Relaxed structures: amorphous Sb30S70

A learned potential made each cell by melting and quenching, and DFT then relaxed it at 0 K.

A cell of the glass, with its volume free (70 S and 30 Sb atoms), relaxed in r2SCAN+rVV10:
100
Lattice="14.04 0 0 0 14.04 0 0 0 14.04" pbc="T T T"
S 9.241 6.385 0.085
S 8.362 13.639 0.062
S 0.54 13.446 0.164
S 9.643 3.063 0.295
S 3.47 3.505 0.287
Sb 11.853 6.368 0.471
Sb 10.707 12.916 0.628
S 3.837 7.066 0.678
Sb 12.112 2.555 0.775
S 0.445 5.609 0.819
S 3.83 13.777 0.787
Sb 5.626 4.523 1.095
Sb 4.947 9.32 1.235
S 6.333 2.115 1.373
S 12.62 9.246 1.902
Sb 1.022 8.974 2.026
S 11.43 0.632 2.209
S 6.622 7.777 2.173
S 7.287 11.182 2.169
S 13.929 12.575 2.154
Sb 3.258 2.154 2.281
S 0.755 2.271 2.426
Sb 8.49 2.41 2.47
S 11.83 4.066 2.721
S 1.407 11.429 2.72
S 8.052 4.808 2.918
Sb 0.213 4.65 3.016
S 4.468 4.533 3.308
S 6.639 12.702 3.404
S 3.906 9.758 3.466
S 9.59 8.795 3.87
Sb 7.194 9.279 4.002
Sb 3.686 7.525 4.634
S 11.418 12.118 4.553
Sb 6.485 4.722 4.947
S 1.178 7.604 4.996
S 7.776 12.413 5.087
Sb 9.848 13.918 5.19
Sb 0.052 0.345 5.476
S 1.925 1.94 5.495
S 6.54 6.922 5.734
Sb 10.282 10.263 5.723
S 8.549 3.475 5.809
S 11.949 5.209 6.077
S 12.245 8.861 6.077
S 12.301 1.768 6.435
S 3.226 4.936 6.633
S 4.801 3.653 6.671
S 3.925 8.658 6.823
S 6.612 1.277 7.035
Sb 10.749 7.096 7.003
Sb 1.448 8.855 7.096
S 3.267 11.828 7.409
S 8.047 2.63 7.56
S 9.722 13.402 7.586
S 4.233 13.58 7.647
Sb 2.467 1.404 7.834
S 0.685 13.732 7.796
Sb 7.261 13.098 7.987
Sb 12.872 4.713 8.344
S 8.087 10.16 8.326
Sb 3.777 6.358 8.675
S 1.41 7.038 8.8
Sb 12.055 1.132 8.874
S 12.363 11.385 8.976
S 11.004 3.299 9.242
S 11.836 6.785 9.189
S 7.24 5.163 9.335
S 3.02 10.94 9.258
S 9.683 9.483 9.43
S 6.413 10.244 9.546
S 0.257 1.871 9.925
S 7.126 7.144 9.909
S 13.857 10.249 9.935
Sb 4.851 2.812 10.126
S 10.75 11.116 10.192
S 1.363 11.521 10.372
S 7.446 13.84 10.377
S 3.196 4.562 10.451
S 8.045 4.037 10.835
S 3.86 8.328 11.262
S 3.526 1.143 11.389
Sb 7.332 11.488 11.531
S 13.559 4.706 11.62
S 0.088 2.715 11.77
S 6.464 3.4 12.032
Sb 5.776 7.023 12.033
S 5.062 11.849 12.33
Sb 9.432 8.037 12.428
Sb 9.214 1.242 12.478
S 11.688 4.752 12.481
S 11.423 0.13 12.616
S 12.424 7.882 12.551
Sb 5.31 0.222 12.789
Sb 2.199 7.293 12.875
S 7.025 8.954 12.887
Sb 12.419 10.081 13.638
S 1.526 9.528 13.67
S 9.94 10.049 13.814
S 2.29 12.658 13.88

A cell of the glass, with its volume free (70 S and 30 Sb atoms), relaxed in r2SCAN+rVV10:
100
Lattice="14.0089 0 0 0 14.0089 0 0 0 14.0089" pbc="T T T"
S 3.837 5.49 0.187
Sb 7.585 12.955 0.15
Sb 12.658 4.693 0.432
S 10.929 6.487 0.728
S 5.36 13.919 0.819
S 0.393 1.758 0.993
S 6.565 3.195 1.078
S 3.12 3.845 1.112
Sb 7.73 8.695 1.103
S 13.859 7.35 1.348
S 5.369 8.424 1.588
Sb 4.743 10.791 1.553
S 8.948 0.401 1.681
Sb 8.904 5.343 1.66
S 7.259 11.297 1.945
S 11.593 13.005 2.04
S 2.187 9.721 2.249
S 11.409 9.725 2.478
S 13.527 12.423 2.511
S 2.553 13.166 2.705
Sb 4.876 3.606 2.906
Sb 1.745 7.356 2.979
Sb 0.58 0.578 3.131
S 8.407 7.239 3.113
Sb 12.205 7.464 3.211
S 11.357 2.814 3.472
S 4.939 5.835 3.626
S 8.584 13.848 3.601
S 13.669 4.323 3.78
S 10.031 10.19 3.941
S 4.802 11.185 4.03
S 3.12 2.306 4.064
Sb 4.325 0.074 4.186
S 10.306 4.408 4.262
Sb 10.648 12.615 4.354
S 6.703 2.967 4.481
Sb 2.469 10.598 4.55
S 0.218 8.087 4.709
S 11.806 1.584 4.919
Sb 6.556 5.203 5.535
S 13.706 3.744 5.632
S 3.341 8.406 5.714
S 5.393 8.388 5.665
S 7.157 11.946 5.893
S 13.434 11.493 6.395
S 3.265 13.421 6.357
Sb 11.329 4.112 6.693
S 8.934 12.592 6.712
Sb 8.704 1.389 6.756
Sb 1.927 1.371 6.926
S 11.517 6.551 6.901
S 4.645 4.487 6.979
S 12.877 13.284 7.184
S 6.119 9.138 7.434
S 5.95 11.211 7.365
S 8.329 4.002 7.552
S 6.649 0.994 8.021
S 0.682 8.92 7.985
S 13.12 10.155 8.001
S 1.632 5.337 8.191
S 0.325 0.083 8.381
Sb 8.579 6.968 8.538
Sb 4.008 6.264 8.59
S 10.243 1.143 8.687
S 12.843 3.907 8.987
S 2.312 9.835 8.961
S 3.12 1.848 9.089
Sb 6.505 3.492 9.171
Sb 12.4 6.369 9.252
S 8.966 9.28 9.478
S 6.711 6.125 9.919
Sb 8.318 0.386 10.077
Sb 1.675 3.934 10.14
S 10.124 6.013 10.246
Sb 3.12 13.518 10.266
S 3.889 4.906 10.652
S 1.526 10.519 10.7
S 7.86 2.553 11.134
S 5.664 9.591 11.124
S 5.426 13.589 11.109
Sb 11.554 3.219 11.215
Sb 10.986 12.198 11.202
S 12.089 8.944 11.288
S 13.357 1.606 11.585
Sb 9.545 8.576 11.738
S 4.569 8.047 11.848
S 1.38 8.899 11.99
S 10.053 0.222 12.133
S 13.045 5.141 12.054
S 13.198 12.267 12.316
S 2.364 0.207 12.468
S 7.137 10.074 12.45
Sb 4.628 1.159 12.849
S 3.102 8.834 13.108
Sb 5.975 4.579 13.167
S 10.126 10.826 13.174
Sb 12.576 10.091 13.386
S 7.654 6.364 13.674
Sb 12.39 0.836 13.756
S 10.9 2.983 13.915

A cell of the glass, with its volume free (70 S and 30 Sb atoms), relaxed in r2SCAN+rVV10:
100
Lattice="13.82 0 0 0 13.82 0 0 0 13.82" pbc="T T T"
S 3.493 6.286 0.179
S 7.943 3.549 0.526
Sb 1.116 0.295 0.856
Sb 2.723 10.325 1.023
Sb 11.664 2.033 1.189
S 5.256 6.593 1.413
Sb 0.534 4.441 1.452
S 7.535 11.085 1.526
S 8.552 7.243 1.716
S 6.476 0.767 2.019
Sb 10.614 9.566 2.216
S 12.907 8.716 2.3
Sb 8.623 13.158 2.306
S 12.086 4.146 2.387
S 1.195 11.793 2.372
S 13.238 0.767 2.595
S 10.995 12.156 2.666
S 4.641 3.745 2.832
Sb 7.606 2.914 2.886
S 3.013 1.145 3.019
S 9.008 5.744 2.993
S 9.789 1.5 3.111
S 4.644 11.814 3.092
S 4.752 5.815 3.173
S 1.719 7.646 3.799
Sb 2.691 12.812 4.222
S 6.231 8.957 4.261
S 10.179 9.116 4.541
S 1.348 4.212 4.575
Sb 13.382 8.462 4.688
S 7.95 12.78 4.672
Sb 3.293 2.744 4.85
S 12.442 6.153 5.084
Sb 10.052 6.512 5.229
Sb 5.922 11.344 5.159
Sb 13.195 2.822 5.279
Sb 10.85 12.043 5.271
S 9.612 3.995 5.458
S 13.316 11.65 5.613
Sb 3.265 7.557 5.734
S 4.706 0.038 6.14
S 11.269 0.541 6.11
S 6.21 5.302 6.098
S 2.767 9.956 6.144
S 1.014 1.237 6.182
Sb 7.129 7.959 6.263
S 8.017 10.179 7.098
S 8.11 1.462 7.27
Sb 13.303 13.445 7.295
S 1.742 6.561 7.43
Sb 5.479 1.822 7.55
S 12.65 3.943 7.632
Sb 9.175 3.817 7.822
S 6.791 4.831 7.949
S 11.451 9.293 7.852
S 5.47 8.207 8.081
Sb 4.053 10.669 8.149
S 9.426 6.64 8.156
S 10.873 11.184 8.335
S 2.049 12.379 8.302
S 2.94 2.82 8.563
Sb 0.64 9.328 8.73
Sb 3.425 5.316 8.873
S 13.077 2.605 9.075
Sb 7.708 9.354 9.39
Sb 8.09 0.334 9.519
S 11.543 1.224 9.576
S 5.681 0.536 9.662
S 10.312 6.328 9.951
S 2.843 9.444 9.957
S 9.678 11.116 9.979
S 13.622 7.421 10.077
S 2.345 13.144 10.126
S 13.291 10.954 10.286
Sb 11.547 8.597 10.454
S 6.053 10.791 10.644
S 1.929 5.151 10.806
S 8.714 2.386 10.945
Sb 1.986 2.713 10.87
S 5.026 7.022 11.135
S 5.44 3.66 11.167
S 10.648 1.673 11.322
S 7.119 12.113 11.761
Sb 1.267 11.599 11.89
S 6.023 5.507 11.978
S 4.094 2.675 12.328
S 12.536 5.264 12.254
S 3.587 7.719 12.667
S 7.5 8.781 12.896
S 13.466 13.116 12.923
S 11.228 8.332 13.012
S 10.825 4.697 13.077
Sb 9.265 6.951 13.075
Sb 8.767 10.834 13.243
S 3.377 12.043 13.21
S 0.912 9.637 13.27
Sb 7.147 1.388 13.434
S 0.249 2.652 13.602
S 13.69 6.235 13.6
S 9.185 13.81 13.714

A cell of the glass, with its volume free (70 S and 30 Sb atoms), relaxed in r2SCAN+rVV10:
100
Lattice="13.9216 0 0 0 13.9216 0 0 0 13.9216" pbc="T T T"
S 13.517 3.158 0.028
S 8.571 0.13 0.174
S 10.356 6.506 0.275
S 0.749 9.451 0.289
S 10.915 10.879 0.516
Sb 8.39 10.89 0.69
S 0.109 13.347 1
Sb 1.823 11.538 1.137
S 5.556 2.36 1.204
S 5.186 11.339 1.171
S 2.529 5.707 1.27
S 8.693 3.574 1.433
S 5.079 13.447 1.427
S 8.006 8.674 1.621
Sb 10.848 4.701 1.827
S 5.822 5.6 1.918
S 11.53 1.446 1.984
S 13.292 6.681 2.192
Sb 10.376 8.114 2.159
Sb 9.063 1.288 2.34
Sb 1.922 1.445 2.337
Sb 4.052 7.341 2.412
Sb 0.82 8.613 2.605
S 8.724 11.977 2.93
S 3.652 13.643 2.895
S 5.052 10.634 3.039
Sb 12.625 13.441 3.078
S 13.23 10.426 3.259
Sb 5.377 3.298 3.432
S 9.906 6.18 3.713
S 3.041 3.161 4.001
Sb 0.679 5.516 4.115
S 0.654 0.551 4.241
S 12.917 3.749 4.31
Sb 6.97 11.489 4.579
S 6.153 1.296 4.666
S 3.717 6.677 4.687
S 9.58 2.814 5
S 6.62 4.701 4.965
S 7.165 9.116 5.063
S 10.598 9.225 5.26
S 10.508 1.057 5.669
S 13.592 7.151 5.661
Sb 12.879 10.089 5.708
S 4.952 12.259 5.979
S 12.178 12.416 6.127
Sb 7.389 2.719 6.232
Sb 11.102 6.964 6.205
Sb 4.328 8.902 6.252
S 8.779 12.105 6.369
Sb 13.393 3.13 6.659
S 9.04 0.104 6.867
S 2.786 0.937 6.889
S 8.743 6.509 6.869
S 1.462 4.605 6.966
Sb 3.511 3.227 7.294
Sb 7.828 8.705 7.432
S 11.754 4.732 7.588
S 2.214 8.506 7.573
S 5.14 11.119 7.619
S 5.679 7.561 7.842
S 1.117 12.025 8.113
S 11.646 8.234 8.279
S 6.014 0.549 8.557
Sb 12.655 12.013 8.575
S 12.345 0.564 8.997
Sb 13.708 7.134 9.032
S 8.771 3.977 9.059
Sb 3.577 0.384 9.168
Sb 2.224 10.173 9.373
S 0.269 1.189 9.623
S 3.323 2.77 9.734
S 6.951 3.459 9.917
Sb 7.112 12.801 9.936
S 0.263 9.138 10.424
S 8.959 0.398 10.533
Sb 12.01 4.076 10.553
S 9.728 4.994 10.565
S 6.231 5.198 10.734
S 10.331 10.464 10.797
S 7.667 8.562 10.974
S 3.671 7.901 11.064
S 12.694 6.328 11.21
S 2.916 6.094 11.488
S 13.31 12.06 11.647
S 6.11 9.742 11.767
S 9.427 8.978 11.897
Sb 13.76 0.52 12.018
S 5.813 1.302 12.14
S 5.84 13.198 12.051
Sb 8.262 1.88 12.397
Sb 10.929 12.329 12.427
S 2.3 0.194 12.58
S 1.036 3.878 12.71
S 6.916 5.25 12.678
S 4.803 8.563 12.747
S 2.556 12.104 12.73
S 11.644 3.419 13.026
Sb 1.016 6.358 13.17
Sb 4.834 4.46 13.842

A cell of the glass, with its volume free (70 S and 30 Sb atoms), relaxed in r2SCAN+rVV10:
100
Lattice="13.8824 0 0 0 13.8824 0 0 0 13.8824" pbc="T T T"
S 8.031 12.449 0.086
S 6.8 10.875 0.188
Sb 8.773 4.371 0.355
Sb 3.474 9.826 0.385
S 3.841 0.262 0.659
S 13.826 13.796 0.916
S 10.296 1.144 0.976
S 10.874 3.085 1.126
S 7.177 2.743 1.187
S 11.566 6.171 1.407
S 1.421 10.391 1.681
S 2.032 2.74 1.938
S 3.97 1.813 1.961
S 8.223 5.828 2.244
S 12.163 9.54 2.236
S 13.168 5.44 2.284
S 0.761 6.876 2.313
S 3.667 8.007 2.266
Sb 6.083 4.594 2.519
Sb 10.949 12.131 2.583
Sb 5.858 8.713 2.968
S 9.041 10.559 3.065
Sb 4.301 11.996 3.101
S 6.19 13.537 3.252
S 2.446 4.002 3.459
Sb 10.365 8.424 3.461
S 9.436 13.863 3.759
Sb 10.105 3.395 4.433
S 0.556 6.893 4.419
S 12.609 12.324 4.433
S 6.687 3.187 4.497
Sb 13.408 9.981 4.491
S 2.605 13.159 4.464
S 5.801 6.894 4.625
S 12.18 2.054 4.669
Sb 7.755 12.353 4.732
S 5.209 10.378 4.757
S 2.019 2.977 5.173
Sb 3.861 1.252 5.313
S 11.1 5.412 5.437
S 2.208 6.79 5.397
S 7.662 7.202 5.478
S 11.444 8.986 5.603
S 5.678 4.064 6.064
Sb 11.024 0.538 6.224
S 7.624 0.153 6.73
S 9.358 2.477 6.664
Sb 2.737 9.263 6.986
S 0.431 10.139 7.135
S 5.723 13.696 7.148
Sb 7.423 5.399 7.277
Sb 1.348 12.606 7.463
S 2.76 1.169 7.581
Sb 11.712 4.303 7.573
S 0.19 4.984 7.689
S 8.192 10.755 7.82
S 12.793 1.185 7.913
S 3.501 11.486 7.943
S 11.534 11.888 8.113
S 5.538 6.394 8.358
S 10.642 6.323 8.627
Sb 6.371 8.996 8.572
Sb 4.728 2.103 8.833
S 2.645 7.981 9.042
Sb 10.116 10.092 9.148
S 3.393 4.097 9.413
Sb 1.001 3.51 9.537
S 9.2 0.755 9.608
Sb 12.367 13.501 9.752
S 0.903 12.965 9.869
S 8.068 7.921 10.092
S 13.021 8.244 10.182
S 7.895 4.14 10.256
Sb 7.556 12.802 10.255
S 13.761 10.09 10.541
S 4.481 0.435 10.666
Sb 2.455 9.958 10.652
S 5.632 10.177 10.741
S 11.314 3.52 10.859
Sb 10.01 5.669 10.862
S 0.82 5.451 11.05
S 9.342 11.325 11.23
Sb 9.33 2.217 11.537
Sb 4.771 6.429 11.612
S 6.428 4.351 11.682
S 12.441 7.493 12.027
Sb 7.481 9.256 12.155
S 1.892 2.24 12.309
S 2.491 8.292 12.537
Sb 4.33 1.91 12.649
S 7.168 13.726 12.608
S 2.504 11.946 12.699
S 11.248 9.078 12.789
S 11.048 0.397 13.066
S 13.107 0.849 13.145
Sb 1.504 4.521 13.204
S 6.148 7.579 13.362
S 3.911 5.101 13.509
S 9.53 8.344 13.494
Sb 0.342 11.548 13.688

A cell of the glass, with its volume free (70 S and 30 Sb atoms), relaxed in r2SCAN+rVV10:
100
Lattice="13.993 0 0 0 13.993 0 0 0 13.993" pbc="T T T"
S 5.058 6.355 0.081
S 0.438 12.458 0.083
Sb 7.065 12.052 0.373
S 13.379 1.845 0.521
S 2.928 9.945 0.498
S 5.449 0.059 0.58
Sb 9.97 8.812 0.624
Sb 13.851 10.168 0.795
S 5.939 4.695 0.855
S 0.297 6.517 0.921
S 5.901 7.977 1.057
S 11.495 10.871 1.376
Sb 13.433 13.768 1.885
Sb 11.212 3.678 2.039
S 4.634 3.853 2.287
Sb 3.931 8.601 2.431
S 8.483 9.558 2.415
S 1.7 0.531 2.563
S 11.535 7.571 2.606
S 9.126 4.855 2.771
S 10.401 1.533 2.936
S 4.632 10.91 3.012
S 0.337 10.112 3.236
Sb 8.16 2.501 3.284
S 4.195 5.292 3.599
S 7.148 13.777 3.748
Sb 11.916 9.793 3.796
S 5.179 0.011 4.214
Sb 8.056 11.005 4.499
Sb 10.306 6.57 4.635
S 6.394 7.577 4.556
S 1.204 3.571 4.748
S 5.999 5.686 4.741
Sb 1.575 1.112 4.914
S 11.823 4.652 4.999
Sb 13.819 6.119 4.956
S 9.928 12.54 4.962
S 13.225 0.455 5.257
Sb 4.346 11.301 5.409
S 8.411 2.909 5.691
S 12.303 7.927 5.797
S 5.183 1.183 5.925
S 9.168 9.415 6.07
S 3.653 9.003 6.223
S 2.656 12.512 6.455
S 6.401 11.524 6.585
Sb 7.557 0.844 6.716
S 4.518 5.018 6.711
S 12.551 11.062 6.983
Sb 1.768 3.859 7.2
Sb 10.125 11.52 7.221
S 0.651 5.998 7.268
S 8.423 6.544 7.452
S 2.195 9.316 7.6
Sb 13.443 0.141 7.683
Sb 6.707 8.408 7.786
S 10.992 0.199 7.909
S 13.556 2.66 8.18
S 5.408 5.223 8.468
S 6.759 2.18 8.664
Sb 9.087 4.5 8.68
Sb 10.855 7.868 8.657
Sb 4.303 13.172 8.696
S 2.846 1.151 8.867
S 11.35 5.505 9.06
S 5.103 7.076 9.267
S 3.107 9.811 9.392
Sb 13.265 10.732 9.38
S 7.187 10.131 9.496
S 13.136 8.344 9.65
S 2.641 11.741 9.908
S 8.267 13.213 10.124
S 2.175 4.269 10.176
S 11.031 11.091 10.326
Sb 10.665 13.562 10.346
S 10.144 2.083 10.573
Sb 0.57 2.424 10.579
Sb 4.082 2.534 10.593
S 9.525 8.015 10.753
S 7.98 4.83 10.884
S 5.25 0.027 10.985
Sb 7.67 1.481 10.96
S 12.955 0.137 11.055
S 12.934 3.811 11.73
Sb 7.182 9.137 11.794
Sb 9.962 5.903 11.946
S 1.749 7.724 12.258
S 5.75 11.163 12.541
S 2.888 1.94 12.682
Sb 11.67 1.941 12.703
S 3.364 8.905 12.795
S 8.964 10.457 12.933
Sb 3.747 13.566 12.927
S 11.962 8.093 13.097
S 10.427 13.597 13.089
S 1.663 6.064 13.441
S 8.549 0.15 13.598
S 10.002 3.323 13.838
S 12.518 6.32 13.827
S 8.664 6.804 13.873
